Crystal record: La2AgZn3 (Cm)

La2AgZn3 was built from La2AgIn3 (Cm; itself a constructed crystal) by replacing In by Zn.

The geometry is from r2SCAN (500 eV cutoff) under symmetry constraints. Values from the hybrid HSE06 follow a separate relaxation.

Computing times, on virtual CPUs of a shared Intel Xeon server
Method | k-points | One run
r2SCAN | 9×9×6 | 2.1 min on 4 CPUs
HSE06 | 7×7×5 | 3.1 min on 8 CPUs
One run is the wall time to compute the 6-atom cell from scratch, at fixed geometry with those k-points, plus any analysis of its bands, orbitals and charges, which differs between methods.

The plasma energy is the unscreened one, from the bands' slopes on the Fermi surface, which was sampled on a fine grid of its own, and not on the k-mesh. It is not the plasmon's energy, which is shifted by transitions between bands. Among metals that have been measured, Drude fits to optical data mostly come within 10% of such values for simple and noble metals. They are up to about 40% lower for transition metals and their compounds, and lower still for strongly correlated ones. The mean over directions is a root mean square. The resistivity is only the part that phonons cause in a perfect, ordered crystal, by the Boltzmann equation with harmonic phonons and no thermal expansion. In tests, half of 74 compounds measured 1.1 to 2 times r2SCAN's value, or 1.2 to 2.1 times PBEsol's, in part from their defects. A quarter measured more, carbides often several times as much, and a few about a third less than was computed. With a mean free path under about 3 nm a real metal's resistivity begins to saturate. That is left out, and may be why PBEsol puts titanium's and vanadium's about 25% high. Vanadium's is 60% high in r2SCAN, which makes its coupling too strong. The mean over directions is the inverse of the mean conductivity, and is near a polycrystal's value. HSE06 tends to make a metal's bands too wide and its moments too large, so a GGA is often nearer to measurement.

data_La2AgZn3
_symmetry_space_group_name_H-M 'Cm'
_symmetry_Int_Tables_number 8
_cell_length_a 10.633
_cell_length_b 4.676
_cell_length_c 7.512
_cell_angle_alpha 90
_cell_angle_beta 132.91
_cell_angle_gamma 90
loop_
_atom_site_label
_atom_site_fract_x
_atom_site_fract_y
_atom_site_fract_z
Ag1 0.6274 0 0.4287
Zn1 0.6303 0 0.8341
Zn2 0.2915 0 0.9792
Zn3 0.3053 0 0.6212
La1 0.0025 0 0.0082
La2 0.93 0 0.4317

Method | Formation energy (eV/atom) | Volume per atom (Å³) | Resistivity from phonons at 300 K (mean over directions), in μΩ cm | Drude plasma energy (mean over directions), in eV
r2SCAN | −0.367 | 22.80 | 94.8 | 3.48
HSE06 | −0.359 | 23.42 | n/a | n/a

It has no band gap in r2SCAN. It has none in HSE06 either.

At 0 K, r2SCAN finds no imaginary vibration in a supercell of 48 atoms.